Relaxed crystal structures

ZnWMoO4 (Ima2), relaxed in r2SCAN+U:
{"group": "Ima2", "cell": {"a": 6.382, "b": 8.711, "c": 5.998}, "sites": [["Zn", "4b", 0.25, 0.1294, 0], ["W", "4b", 0.25, 0.7398, 0.2218], ["Mo", "4a", 0, 0, 0.4945], ["O", "4b", 0.25, 0.0045, 0.7284], ["O", "4b", 0.25, 0.5145, 0.7553], ["O", "8c", 0.0088, 0.7461, 0.9731]]}
